Cubic Fr2NaGaF6 from first principles

Fr2NaGaF6 was modelled from Fr2NaInF6 (Fm-3m; itself a constructed crystal) by replacing In by Ga.

We optimised the atoms and lattice with plane-wave HSE06 in our DFT code, keeping the symmetry. We then ran the hybrid RS-DDH+SOC (our DFT code) on the result. For comparison we relaxed it with r2SCAN (our DFT code) and r2SCAN+D4+SOC (our DFT code).

Computing times, on virtual CPUs of a shared AMD EPYC server
Method | k-points | One run
HSE06 (our DFT code) | 5×5×5 | 38 s on 4 CPUs
r2SCAN (our DFT code) | 5×5×5 | 19 s on 1 CPU
r2SCAN+D4+SOC (our DFT code) | 5×5×5 | 41 s on 1 CPU
mTASK (VASP) | 5×5×5 | not given
RS-DDH+SOC (our DFT code) | 3×3×3 | 1.8 min on 4 CPUs
HSE06+BSE (VASP) | 4×4×4 | not given
One run is the wall time to compute the 10-atom cell from scratch, at fixed geometry with those k-points, plus any analysis of its bands, orbitals and charges, which differs between methods. One run of RS-DDH+SOC (our DFT code) leaves out the run for its permittivity. The time of a method with +BSE in its name includes its semilocal bands and screening, but not the run whose gap it borrows.

RS-DDH is a range-separated dielectric-dependent hybrid on PBE, with a quarter of exact exchange within the Thomas-Fermi range and a share 1/ε∞ beyond it. By the cell's electronic permittivity in r2SCAN, 1/ε∞ is 42.7%.

The crystal is cubic (Fm-3m). Its primitive cell in POSCAR format:
Fr2NaGaF6
1.0
0 4.4535 4.4535
4.4535 0 4.4535
4.4535 4.4535 0
F Na Ga Fr
6 1 1 2
Direct
0.716 0.284 0.284
0.284 0.716 0.716
0.284 0.716 0.284
0.716 0.284 0.716
0.284 0.284 0.716
0.716 0.716 0.284
0 0 0
0.5 0.5 0.5
0.25 0.25 0.25
0.75 0.75 0.75

Na has 6 F at 2.53 Å; Ga has 6 F at 1.92 Å.

Property | HSE06 | r2SCAN | r2SCAN+D4+SOC | RS-DDH+SOC
Band gap (eV) | 7.68 | 6.58 | 6.16 | 9.33
Formation energy (eV/atom) | −2.857 | −3.012 | −3.037 | n/a
Volume per atom (Å³) | 17.67 | 17.23 | 17.03 | n/a
Harmonic-mean electron mass (m_e) | n/a | 0.424 | 0.423 | n/a
Highest TO phonon at Γ (cm⁻¹) | 484 | 484 | n/a | n/a

In HSE06 the gap is indirect. mTASK in the program VASP disagrees on the harmonic-mean electron mass, giving 0.630 m_e. Excitons were added by the Bethe-Salpeter equation (HSE06+BSE, in VASP), on PBEsol bands moved rigidly to the gap of HSE06. In tests, such excitons' binding energies lay up to 35% above those of published calculations. The ions are held still. In a polar crystal their screening weakens the real binding, at times severalfold if it is well under 1 eV. The equation's k-mesh and limited bands can put its refractive index 5% off, or 10% near the absorption edge. HSE06's gap is often 1 to 3 eV too narrow in a wide-gap crystal, and about 1 eV in a thin film, which puts the excitons too low by as much, and an index up to 15% too high. In HSE06+BSE, the lowest direct exciton's binding energy is 1.37 eV, the lowest bright exciton's energy is 6.62 eV and the mean refractive index at 589 nm is 1.62. The binding energy counts from the smallest direct gap, and that exciton is dark or weak.

At 0 K, HSE06 finds no imaginary vibration at the zone centre, though the machine-learned potential PET-MAD-S 1.6 finds it unstable against strain.